Relaxed surfaces of WIn7Se20 (P1)

Miller indices refer to the conventional cell with roughly a = 11.5 Å, b = 10.0 Å, c = 7.9 Å, alpha = 66.8°, beta = 110.1°, gamma = 87.9°. A slab's termination, or an adsorbate's site, needn't be the most stable one. Unless it was free, the lattice is the bulk crystal's, which may come from another functional.

A (1-10) slab (28 In, 80 Se and 4 W atoms), relaxed in r2SCAN+rVV10 with the first 54 atoms held:
112
Lattice="15.3757 0 0 -0.3822 16.0863 0 0 0 25.246" pbc="T T F"
Se 6.73 3.968 10.096
Se 14.358 6.121 10.053
Se 6.539 12.011 10.096
Se 14.167 14.164 10.053
In 1.81 4.228 10.649
In 9.451 6.017 10.6
In 1.619 12.271 10.649
In 9.26 14.06 10.6
In 1.857 0.181 10.699
In 9.557 1.996 10.675
In 1.666 8.224 10.699
In 9.366 10.039 10.675
Se 11.112 4.062 11.132
Se 3.386 6.269 11.12
Se 10.921 12.105 11.132
Se 3.195 14.312 11.12
Se 11.214 0.009 11.172
Se 3.449 2.228 11.223
Se 11.023 8.052 11.172
Se 3.258 10.271 11.223
Se 7.157 2.092 11.513
Se 14.778 4.225 11.47
Se 7.078 5.903 11.475
Se 14.639 7.997 11.527
Se 6.965 10.135 11.513
Se 14.587 12.268 11.47
Se 6.887 13.946 11.475
Se 14.448 16.04 11.527
Se 12.833 2.016 13.719
Se 12.642 10.059 13.719
Se 5.302 0.017 13.98
Se 5.188 4.276 13.98
Se 12.771 5.954 13.974
Se 5.111 8.06 13.98
Se 4.997 12.319 13.98
Se 12.58 13.997 13.974
Se 1.24 2.07 14.277
Se 1.049 10.113 14.277
Se 9.197 0.437 14.367
Se 9.025 4.093 14.433
Se 1.141 6.07 14.351
Se 9.006 8.48 14.367
Se 8.834 12.136 14.433
Se 0.95 14.114 14.351
In 2.906 0.087 14.83
In 2.715 8.13 14.83
In 2.82 4.109 14.851
In 10.416 6.317 14.894
In 2.629 12.152 14.851
In 10.225 14.36 14.894
W 10.778 2.36 14.976
W 10.587 10.403 14.976
Se 12.995 3.905 15.222
Se 12.804 11.948 15.222
Se 5.973 6.011 7.311
Se 5.782 14.055 7.311
Se 13.923 0.212 7.63
Se 6.103 1.858 7.598
Se 13.818 3.952 7.61
Se 13.732 8.255 7.63
Se 5.912 9.901 7.598
Se 13.627 11.995 7.61
Se 9.798 6.033 7.929
Se 9.607 14.076 7.929
Se 9.864 1.978 8.002
Se 2.377 4.394 8.023
Se 9.673 10.021 8.002
Se 2.186 12.438 8.023
Se 2.378 0.007 8.088
Se 2.187 8.05 8.087
In 11.554 0.026 8.499
In 3.763 2.229 8.546
In 11.433 4.043 8.478
In 11.363 8.069 8.499
In 3.572 10.272 8.546
In 11.242 12.086 8.478
W 3.945 6.322 8.619
W 3.754 14.365 8.619
Se 6.174 7.861 8.838
Se 5.983 15.904 8.837
Se 14.259 2.105 9.071
Se 14.067 10.148 9.071
Se 5.538 6.18 15.41
Se 5.347 14.223 15.41
Se 5.813 2.174 16.418
Se 13.361 8.029 16.402
Se 5.622 10.217 16.418
Se 13.17 16.072 16.402
In 8.648 0.282 17.003
In 0.901 2.054 16.957
In 8.495 4.275 17.049
In 0.807 6.076 17.001
In 8.456 8.325 17.003
In 0.71 10.097 16.957
In 8.304 12.318 17.049
In 0.615 14.119 17.001
Se 2.56 0.091 17.491
Se 10.216 2.327 17.477
Se 2.453 4.094 17.525
Se 2.369 8.134 17.491
Se 10.025 10.37 17.477
Se 2.261 12.137 17.525
Se 10.07 6.323 17.566
Se 9.879 14.366 17.566
Se 6.25 0.301 17.849
Se 13.897 1.892 17.809
Se 13.781 6.156 17.823
Se 6.059 8.344 17.849
Se 13.706 9.935 17.809
Se 13.59 14.199 17.823
Se 6.099 4.046 17.882
Se 5.908 12.089 17.882

A (010) slab (28 In, 80 Se and 4 W atoms), relaxed in r2SCAN+rVV10 with the first 56 atoms held:
112
Lattice="11.5521 0 0 5.5761 14.9399 0 0 0 31.8796" pbc="T T F"
Se 7.937 0.733 11.879
Se 4.949 8.203 11.879
Se 0.681 0.508 12.223
Se 10.774 3.865 12.225
Se 9.245 7.978 12.223
Se 7.786 11.335 12.225
Se 5.158 6.234 13.244
Se 13.722 13.704 13.244
Se 6.676 2.241 13.26
Se 3.688 9.711 13.26
In 10.787 6.229 13.452
In 7.799 13.699 13.452
W 12.415 2.611 13.675
W 9.427 10.08 13.675
Se 3.231 3.135 13.874
Se 11.795 10.605 13.874
In 8.869 3.302 14.018
In 7.431 7.086 14.006
In 5.881 10.772 14.018
In 15.995 14.556 14.006
Se 13.204 6.745 14.098
Se 10.216 14.215 14.098
Se 1.859 4.616 15.208
Se 10.423 12.086 15.208
Se 10.632 1.858 15.347
Se 7.644 9.328 15.347
Se 9.063 5.543 15.411
Se 6.075 13.013 15.411
Se 2.987 0.858 16.469
Se 11.551 8.328 16.469
Se 7.226 0.339 16.621
Se 5.769 4.111 16.563
Se 4.238 7.809 16.621
Se 14.333 11.581 16.563
Se 1.809 2.461 17.813
Se 11.758 6.38 17.837
Se 10.373 9.931 17.813
Se 8.77 13.85 17.837
In 7.426 2.597 17.966
In 5.928 6.33 17.989
In 4.438 10.067 17.966
In 14.492 13.8 17.989
In 4.045 3.417 18.513
In 12.609 10.887 18.513
In 14.069 7.139 18.58
In 11.081 14.609 18.58
Se 9.733 3.382 18.698
Se 8.141 7.335 18.691
Se 6.745 10.852 18.698
Se 16.705 14.805 18.691
Se 5.702 1.932 19.898
Se 4.202 5.631 19.934
Se 14.266 9.402 19.898
Se 12.766 13.101 19.934
Se 9.925 1.424 20.079
Se 6.937 8.894 20.079
Se 11.339 4.028 7.442
Se 14.231 7.317 7.444
Se 8.351 11.498 7.442
Se 11.243 14.787 7.444
Se 4.093 3.527 7.495
Se 12.657 10.997 7.495
Se 10.275 5.711 8.713
Se 7.287 13.181 8.713
In 5.809 2.067 8.848
Se 11.636 2.134 8.808
In 4.32 5.789 8.824
In 14.374 9.537 8.848
Se 8.648 9.604 8.808
In 12.884 13.259 8.824
In 12.521 6.637 9.406
In 9.533 14.107 9.406
In 2.413 2.873 9.499
Se 6.639 6.549 9.541
In 10.977 10.343 9.499
Se 15.203 14.019 9.541
Se 8.022 3.064 9.567
Se 5.034 10.534 9.567
Se 4.124 1.381 10.834
Se 2.626 5.148 10.79
Se 12.688 8.851 10.834
Se 11.19 12.618 10.79
Se 6.829 4.622 10.951
Se 15.393 12.092 10.951
Se 8.028 5 21.003
Se 5.04 12.47 21.003
Se 2.301 0.658 21.28
Se 12.332 4.73 21.257
Se 10.865 8.128 21.28
Se 9.344 12.2 21.257
Se 8.233 3.051 22.389
Se 6.791 6.509 22.394
Se 5.245 10.521 22.389
Se 15.355 13.979 22.394
In 2.338 3.013 22.514
In 10.902 10.483 22.514
W 12.523 6.85 22.69
W 9.535 14.32 22.69
Se 3.333 7.317 22.976
Se 11.897 14.787 22.976
In 0.429 0.111 23.116
In 10.538 3.87 23.074
In 8.993 7.581 23.116
In 7.55 11.34 23.074
Se 4.693 3.507 23.379
Se 13.257 10.977 23.379
Se 4.895 1.309 24.275
Se 13.459 8.779 24.275
Se 10.775 6.12 24.405
Se 7.787 13.59 24.405
Se 12.166 2.357 24.486
Se 9.178 9.827 24.486

A (100) slab (14 In, 40 Se and 2 W atoms), relaxed in r2SCAN+rVV10 with the first 28 atoms held:
56
Lattice="10.0478 0 0 3.7619 14.8122 0 0 0 27.5813" pbc="T T F"
Se 10.354 2.491 11.794
Se 7.211 9.898 11.794
Se 8.746 6.156 11.851
Se 5.603 13.562 11.851
In 2.484 1.219 12.56
In 10.981 4.931 12.551
Se 4.97 6.806 12.591
In 9.389 8.625 12.56
In 7.838 12.337 12.551
Se 11.875 14.212 12.591
Se 6.636 2.873 12.666
Se 3.493 10.279 12.666
Se 6.234 0.633 13.44
Se 3.091 8.039 13.44
Se 3.922 4.02 14.033
Se 10.827 11.426 14.033
Se 3.5 1.789 14.821
Se 2.013 5.269 14.813
In 6.125 7.111 14.845
Se 10.405 9.195 14.821
Se 8.918 12.675 14.813
In 13.03 14.517 14.845
In 7.707 3.386 14.916
In 4.564 10.792 14.916
Se 8.339 5.869 15.591
Se 5.196 13.275 15.591
Se 9.874 2.13 15.688
Se 6.732 9.536 15.688
Se 0.657 2.497 7.46
Se 8.921 6.372 7.508
Se 7.562 9.904 7.46
Se 5.778 13.778 7.508
Se 0.237 0.319 8.242
Se 7.142 7.725 8.242
In 1.776 3.108 9.647
In 8.681 10.514 9.647
In 10.188 6.773 9.659
In 7.046 14.18 9.659
Se 3.94 1.809 10.38
Se 2.373 5.569 10.36
Se 10.845 9.215 10.38
Se 9.278 12.975 10.36
Se 4.737 6.722 17.1
Se 11.642 14.128 17.1
Se 6.446 2.739 17.207
Se 3.303 10.145 17.207
In 6.862 5.273 17.759
In 3.719 12.679 17.759
W 8.632 1.595 17.868
W 5.489 9.001 17.868
Se 0.852 1.025 19.152
Se 7.757 8.431 19.152
Se 7.917 6.184 19.902
Se 4.774 13.59 19.902
Se 9.076 2.219 20.168
Se 5.933 9.625 20.168
